Relaxed surfaces of AgFeS2 (I-42d)

Miller indices refer to the conventional cell with roughly a = 5.7 Å, c = 10.3 Å. A slab's termination, or an adsorbate's site, needn't be the most stable one. Unless it was free, the lattice is the bulk crystal's, which may come from another functional.

A (100) slab (8 Ag, 8 Fe and 16 S atoms), relaxed in r2SCAN with the first 12 atoms held:
32
Lattice="5.6533 0 0 0 10.3983 0 0 0 25.7066" pbc="T T F"
S 4.24 1.3 11.187
S 1.161 3.899 11.44
S 1.666 9.098 11.44
S 4.24 6.499 11.693
Ag 0 0 12.853
Ag 2.827 2.6 12.853
Fe 0 5.199 12.853
Fe 2.827 7.799 12.853
S 1.413 6.499 14.014
S 4.493 3.899 14.267
S 3.987 9.098 14.267
S 1.413 1.3 14.519
Ag 3.05 2.471 8.35
S 4.863 3.994 8.458
S 1.89 6.503 8.623
S 3.957 9.049 8.727
S 1.211 1.043 8.792
Ag 0.05 7.594 9.763
Fe 2.787 0.054 10.027
Fe 0.027 2.587 9.956
Ag 3.063 4.757 10.039
Fe 2.926 7.701 10.069
Fe 0.098 5.295 15.638
Fe 5.613 2.545 15.68
Ag 0.236 8.239 15.667
Fe 2.853 0.012 15.751
Ag 2.875 5.406 15.945
S 4.036 1.556 16.915
S 1.13 3.947 16.98
S 4.716 6.494 17.085
S 2.035 9.003 17.248
Ag 0.222 0.128 17.355

A (100) slab (8 Ag, 8 Fe and 16 S atoms), relaxed in r2SCAN with the first 16 atoms held:
32
Lattice="5.6533 0 0 0 10.3983 0 0 0 26.8673" pbc="T T F"
Ag 0 0 11.187
Ag 2.827 2.6 11.187
Fe 0 5.199 11.187
Fe 2.827 7.799 11.187
S 1.413 6.499 12.348
S 4.493 3.899 12.601
S 3.987 9.098 12.601
S 1.413 1.3 12.853
Fe 2.827 0 14.014
Fe 0 2.6 14.014
Ag 2.827 5.199 14.014
Ag 0 7.799 14.014
S 4.24 1.3 15.175
S 1.161 3.899 15.427
S 1.666 9.098 15.427
S 4.24 6.499 15.68
S 1.278 1.005 7.023
Fe 0.291 1.951 8.664
Fe 2.285 0.2 8.767
S 4.099 1.173 9.53
Ag 2.878 5.111 9.6
S 0.933 3.813 9.661
S 1.505 8.834 9.761
S 4.481 6.75 10.04
Ag 3.247 3.117 16.531
Ag 5.269 9.857 16.591
Fe 5.642 5.207 16.887
Fe 2.82 7.812 16.941
S 1.622 6.239 18.044
S 4.347 4.191 18.33
S 3.693 9.257 18.402
Ag 5.493 7.726 18.505

A (001) slab (6 Ag, 6 Fe and 12 S atoms, net moment 0.1 μB), relaxed in r2SCAN with the first 10 atoms held:
24
Lattice="5.6533 0 0 0 5.6533 0 0 0 29.9974" pbc="T T F"
Fe 0 0 12.399
Ag 2.827 2.827 12.399
S 1.161 1.413 13.699
S 4.493 4.24 13.699
Ag 2.827 0 14.999
Fe 0 2.827 14.999
S 4.24 1.666 16.298
S 1.413 3.987 16.298
Ag 0 0 17.598
Fe 2.827 2.827 17.598
Ag 0 0 8.422
S 1.848 1.472 8.481
S 3.806 4.181 8.481
Ag 0 2.827 9.512
Fe 2.827 0 9.789
S 4.262 1.179 11.113
S 1.392 4.475 11.113
S 1.612 1.395 18.996
S 4.041 4.258 18.996
Fe 2.827 0 20.32
Fe 0 0 20.362
Ag 0 2.827 20.473
S 4.229 1.1 21.615
S 1.424 4.553 21.615

A (116) slab (14 Ag, 14 Fe and 28 S atoms), relaxed in r2SCAN with the first 24 atoms held:
56
Lattice="7.995 0 0 0 13.071 0 0 0 24.4089" pbc="T T F"
Ag 0 5.736 10.38
Fe 3.997 5.736 10.38
Ag 1.999 12.271 10.38
Fe 5.996 12.271 10.38
S 1.82 1.715 10.707
S 0.179 8.25 10.707
S 6.175 1.387 10.849
S 3.819 7.923 10.849
Fe 0 2.068 11.97
Ag 3.997 2.068 11.97
Fe 1.999 8.604 11.97
Ag 5.996 8.604 11.97
S 4.176 4.583 12.297
S 5.818 11.118 12.297
S 7.816 4.255 12.439
S 2.177 10.79 12.439
Ag 1.999 4.936 13.56
Fe 5.996 4.936 13.56
Ag 0 11.471 13.56
Fe 3.997 11.471 13.56
S 0.179 0.915 13.887
S 1.82 7.451 13.887
S 3.819 0.587 14.029
S 6.175 7.123 14.029
S 0.375 2.682 7.178
S 1.623 9.217 7.178
S 3.858 2.319 7.524
S 6.136 8.854 7.524
Ag 6.132 3.235 7.913
Ag 3.862 9.77 7.913
Ag 7.915 0.559 8.129
Ag 2.078 7.095 8.13
Fe 2.008 2.835 8.673
Fe 7.985 9.371 8.673
Fe 4.642 1.122 9.143
S 5.78 5.493 9.085
Fe 5.352 7.657 9.143
S 4.213 12.028 9.085
S 2.172 5.008 9.311
S 7.821 11.543 9.311
Ag 5.938 1.133 15.238
Fe 1.931 1.222 15.176
Ag 4.055 7.668 15.236
Fe 0.067 7.758 15.176
S 5.683 3.752 15.5
S 4.31 10.287 15.5
S 2.018 3.377 15.687
S 7.976 9.913 15.687
Fe 3.725 4.719 16.023
Fe 6.268 11.254 16.023
Ag 7.848 4.689 16.087
Ag 2.145 11.224 16.085
S 1.138 0.146 17.1
S 0.856 6.683 17.101
S 2.947 6.523 17.203
S 7.041 13.058 17.205

A (101) slab (12 Ag, 12 Fe and 24 S atoms), relaxed in r2SCAN:
48
Lattice="5.6533 0 0 0 11.8357 0 0 0 29.3001" pbc="T T F"
S 1.69 7.785 6.994
S 1.189 4.676 7.932
S 4.68 10.804 8.337
Fe 2.239 6.453 8.478
Ag 0.005 8.566 8.507
Ag 2.556 3.57 9.558
S 3.994 7.079 9.708
S 1.229 1.311 9.793
Ag 2.857 11.219 9.865
Ag 0.192 5.322 10.192
Fe 0.08 11.25 10.203
S 1.383 9.417 11.005
S 4.309 3.546 11.252
Fe 2.822 7.744 11.498
Fe 0.101 1.847 11.626
S 4.507 0.027 12.092
S 1.634 5.962 12.205
Fe 0.007 9.998 12.711
Fe 2.859 4.187 12.877
S 4.196 8.363 13.135
S 1.457 2.486 13.303
Ag 2.782 0.473 14.006
Ag 5.647 6.505 14.062
S 1.176 10.461 14.574
S 4.003 4.679 14.733
Ag 2.821 8.638 15.248
Ag 5.609 2.833 15.305
S 4.285 0.819 16.006
S 1.371 6.778 16.174
Fe 0.034 10.953 16.431
Fe 2.835 5.143 16.598
S 4.462 9.179 17.106
S 1.682 3.278 17.217
Fe 2.929 1.457 17.682
Fe 5.65 7.397 17.811
S 1.482 11.595 18.057
S 4.212 5.724 18.304
Fe 2.909 3.89 19.106
Ag 3.02 9.822 19.117
Ag 0.032 3.922 19.444
S 4.059 1.993 19.514
S 1.169 8.062 19.6
Ag 5.387 11.57 19.756
Ag 2.833 6.575 20.801
Fe 5.067 8.688 20.831
S 1.856 4.336 20.972
S 4.016 10.463 21.378
S 4.52 7.355 22.313
